Relaxed structures: P-3m1 Co2AlSi2(01-11) on Fm-3m MgO(100)

3 cells of Co2AlSi2(01-11) on 8 of MgO(100), with [1-101] along [001]; the film is strained by +4.1% and +1.6% in the plane and −2.2% along its normal. The learned potential PET-MAD placed the film on the substrate, for up to three pairs of terminations. DFT then relaxed up to 6 Å on each side of the interface, with the rest of the substrate held and the rest of the film rigid, and the same atoms of each slab alone.

The interface (15 Al, 30 Co, 72 Mg, 72 O and 30 Si atoms), relaxed in r2SCAN+rVV10:
219
Lattice="5.9181 5.9181 0 -5.9181 5.9181 0 0 0 44.8" pbc="T T F"
O 1.477 1.479 7.107
Mg -0.003 2.959 7.123
Mg 2.956 2.959 7.123
O -1.482 4.438 7.107
O 1.477 4.438 7.107
O 4.436 4.438 7.107
Mg -2.962 5.918 7.123
Mg -0.003 5.918 7.123
Mg 2.956 5.918 7.123
Mg 5.915 5.918 7.123
O -1.482 7.397 7.107
O 1.477 7.398 7.107
O 4.436 7.397 7.107
Mg -0.003 8.877 7.123
Mg 2.956 8.877 7.123
O 1.477 10.357 7.107
Mg 1.477 1.479 9.211
O -0.003 2.958 9.23
O 2.956 2.959 9.23
Mg -1.482 4.439 9.211
Mg 1.477 4.439 9.211
Mg 4.436 4.439 9.211
O -2.962 5.918 9.23
O -0.003 5.918 9.23
O 2.956 5.918 9.23
O 5.915 5.918 9.23
Mg -1.482 7.397 9.211
Mg 1.477 7.397 9.211
Mg 4.436 7.397 9.211
O -0.003 8.877 9.23
O 2.956 8.877 9.23
Mg 1.477 10.357 9.211
O 1.478 1.479 11.323
Mg -0.002 2.959 11.306
Mg 2.957 2.959 11.306
O -1.481 4.438 11.323
O 1.478 4.438 11.323
O 4.437 4.438 11.323
Mg -2.961 5.918 11.306
Mg -0.002 5.918 11.306
Mg 2.957 5.918 11.306
Mg 5.916 5.918 11.306
O -1.481 7.397 11.323
O 1.478 7.397 11.323
O 4.437 7.397 11.323
Mg -0.002 8.877 11.306
Mg 2.957 8.877 11.306
O 1.478 10.356 11.323
O 0 0 13.406
Mg -1.48 1.48 13.406
Mg 1.48 1.48 13.406
O -2.959 2.959 13.406
O 0 2.959 13.406
O 2.959 2.959 13.406
Mg -4.439 4.439 13.406
Mg -1.48 4.439 13.406
Mg 1.479 4.439 13.406
Mg 4.439 4.439 13.406
O -2.959 5.918 13.406
O 0 5.918 13.406
O 2.959 5.918 13.406
Mg -1.48 7.398 13.406
Mg 1.479 7.398 13.406
O 0 8.877 13.406
Mg 0 0 15.498
O -1.48 1.48 15.498
O 1.48 1.48 15.498
Mg -2.959 2.959 15.498
Mg 0 2.959 15.498
Mg 2.959 2.959 15.498
O -4.439 4.439 15.498
O -1.48 4.439 15.498
O 1.479 4.439 15.498
O 4.439 4.439 15.498
Mg -2.959 5.918 15.498
Mg 0 5.918 15.498
Mg 2.959 5.918 15.498
O -1.48 7.398 15.498
O 1.479 7.398 15.498
Mg 0 8.877 15.498
O 0 0 17.591
Mg -1.48 1.48 17.591
Mg 1.48 1.48 17.591
O -2.959 2.959 17.591
O 0 2.959 17.591
O 2.959 2.959 17.591
Mg -4.439 4.439 17.591
Mg -1.48 4.439 17.591
Mg 1.479 4.439 17.591
Mg 4.439 4.439 17.591
O -2.959 5.918 17.591
O 0 5.918 17.591
O 2.959 5.918 17.591
Mg -1.48 7.398 17.591
Mg 1.479 7.398 17.591
O 0 8.877 17.591
O 1.468 1.479 19.683
Mg -2.951 2.96 19.693
Mg -0.012 2.958 19.697
Mg 2.954 2.961 19.68
O -4.431 4.431 19.694
O -1.482 4.434 19.696
O 1.473 4.445 19.689
O 4.441 4.442 19.686
Mg -2.963 5.915 19.689
Mg 0.003 5.916 19.686
Mg 2.965 5.92 19.696
Mg 5.914 5.919 19.695
O -1.471 7.395 19.673
O 1.494 7.4 19.69
O 4.429 7.402 19.699
Mg 0.01 8.88 19.686
O 2.948 2.963 21.721
Mg -1.47 7.407 21.74
Mg 1.448 1.486 21.767
O -0.057 2.969 21.821
Mg -4.438 4.437 21.809
Mg -1.48 4.442 21.798
Mg 1.47 4.433 21.788
O -2.95 5.893 21.764
O 0.019 5.926 21.795
O 5.897 5.922 21.786
O 2.956 5.954 21.837
Mg 1.504 7.4 21.762
Mg 4.44 7.394 21.836
O 0.054 8.856 21.779
Mg -1.473 10.353 21.775
O -2.94 2.943 21.907
O -1.464 7.413 23.721
O 1.449 1.482 23.768
O 1.453 4.435 23.802
Mg -2.99 6.041 23.845
Mg -2.955 8.833 23.814
O -1.472 10.304 23.786
O -4.438 4.44 23.872
Mg -0.017 5.957 23.899
Mg -0.067 8.891 23.933
Mg 0.077 2.967 24.039
Mg 2.987 5.732 24.002
Mg 0.031 11.776 23.97
Mg -2.962 3.053 24.089
O -1.482 4.555 24.131
O 1.49 7.373 24.217
O 4.459 7.367 24.158
Si 1.672 7.225 26.043
Al -1.603 4.939 26.108
Al 4.375 7.235 26.096
Si -4.114 5.098 26.367
Si 1.796 3.292 26.468
Co -3 7.139 26.534
Al -1.69 9.24 26.651
Co 2.858 5.354 26.809
Co -3.052 3.108 26.877
Co -0.464 7.141 27.03
Co -0.338 3.199 27.142
Co -0.34 11.154 27.11
Si 0.757 5.277 27.326
Si 0.893 1.234 27.382
Si 0.772 9.076 27.366
Si -2.11 7.164 28.619
Si 3.927 5.166 28.742
Si -1.967 3.249 28.789
Co -0.79 1.247 28.9
Co -0.784 5.21 28.938
Co -0.763 9.127 28.961
Al 0.585 3.229 29.296
Al 0.531 7.161 29.272
Al 0.572 11.11 29.292
Co 1.873 5.215 29.659
Co -4.077 7.164 29.732
Co 1.872 9.123 29.651
Si -2.699 5.221 30.163
Si 3.231 7.165 30.165
Si -2.697 9.116 30.158
Si -0.045 1.244 31.15
Si -0.045 5.19 31.15
Si -0.045 9.135 31.15
Co 1.337 3.223 31.535
Co -4.581 5.196 31.535
Co 1.337 7.169 31.535
Al 2.637 5.197 31.958
Al -3.281 7.17 31.958
Al 2.637 9.142 31.958
Co -1.983 5.197 32.383
Co 3.935 7.17 32.383
Co -1.983 9.143 32.383
Si -0.601 3.228 32.766
Si -0.601 7.174 32.766
Si -0.601 11.119 32.766
Si 2.069 3.226 33.804
Si -3.849 5.199 33.804
Si 2.069 7.171 33.804
Co -2.467 3.224 34.159
Co 3.451 5.197 34.159
Co -2.467 7.17 34.159
Al -1.153 1.252 34.605
Al -1.153 5.198 34.605
Al -1.153 9.143 34.605
Co 0.138 3.225 35.004
Co 0.138 7.17 35.004
Co 0.138 11.116 35.004
Si 1.513 5.198 35.403
Si -4.405 7.17 35.403
Si 1.513 9.143 35.403
Si -1.661 3.227 36.449
Si 4.257 5.199 36.449
Si -1.661 7.172 36.449
Co -0.347 1.252 36.807
Co -0.347 5.198 36.807
Co -0.347 9.143 36.807
Al 0.905 3.226 37.418
Al -5.013 5.199 37.418
Al 0.905 7.172 37.418
Co 2.314 5.199 37.524
Co -3.604 7.172 37.524
Co 2.314 9.145 37.524
Si -2.421 5.202 37.786
Si 3.497 7.175 37.786
Si -2.421 9.148 37.786

The strained slab of P-3m1 Co2AlSi2(01-11) alone (15 Al, 30 Co and 30 Si atoms), relaxed in r2SCAN+rVV10:
75
Lattice="5.9181 5.9181 0 -5.9181 5.9181 0 0 0 25.6" pbc="T T F"
Si 1.859 3.217 6.982
Si -4.059 5.189 6.982
Si 1.859 7.162 6.982
Co -2.85 3.217 7.223
Al -1.416 5.189 7.249
Co 3.068 5.189 7.223
Co -2.85 7.162 7.223
Al 4.502 7.162 7.249
Al -1.416 9.135 7.249
Co -0.221 3.217 7.936
Co -0.221 7.162 7.936
Co -0.221 11.107 7.936
Si 1.113 1.244 8.307
Si 1.113 5.189 8.307
Si 1.113 9.135 8.307
Si -2.083 3.217 9.357
Si 3.835 5.19 9.357
Si -2.083 7.162 9.357
Co -0.715 1.243 9.726
Co -0.715 5.189 9.726
Co -0.715 9.134 9.726
Al 0.587 3.216 10.14
Al 0.587 7.162 10.14
Al 0.587 11.107 10.14
Co 1.899 5.19 10.586
Co -4.019 7.163 10.586
Co 1.899 9.135 10.586
Si -2.635 5.191 10.954
Si 3.283 7.163 10.954
Si -2.635 9.136 10.954
Si 0.003 1.239 11.991
Si 0.003 5.184 11.991
Si 0.003 9.13 11.991
Co 1.385 3.218 12.376
Co -4.533 5.191 12.376
Co 1.385 7.163 12.376
Al 2.685 5.191 12.799
Al -3.233 7.164 12.799
Al 2.685 9.137 12.799
Co -1.935 5.192 13.224
Co 3.983 7.165 13.224
Co -1.935 9.137 13.224
Si -0.553 3.223 13.607
Si -0.553 7.168 13.607
Si -0.553 11.114 13.607
Si 2.117 3.221 14.645
Si -3.801 5.193 14.645
Si 2.117 7.166 14.645
Co -2.419 3.219 15
Co 3.499 5.192 15
Co -2.419 7.165 15
Al -1.105 1.247 15.446
Al -1.105 5.192 15.446
Al -1.105 9.138 15.446
Co 0.186 3.22 15.845
Co 0.186 7.165 15.845
Co 0.186 11.11 15.845
Si 1.561 5.192 16.244
Si -4.357 7.165 16.244
Si 1.561 9.138 16.244
Si -1.613 3.221 17.29
Si 4.305 5.194 17.29
Si -1.613 7.167 17.29
Co -0.299 1.247 17.648
Co -0.299 5.192 17.648
Co -0.299 9.138 17.648
Al 0.953 3.221 18.258
Al -4.965 5.194 18.258
Al 0.953 7.166 18.258
Co 2.362 5.194 18.365
Co -3.556 7.167 18.365
Co 2.362 9.139 18.365
Si -2.373 5.197 18.627
Si 3.545 7.17 18.627
Si -2.373 9.143 18.627
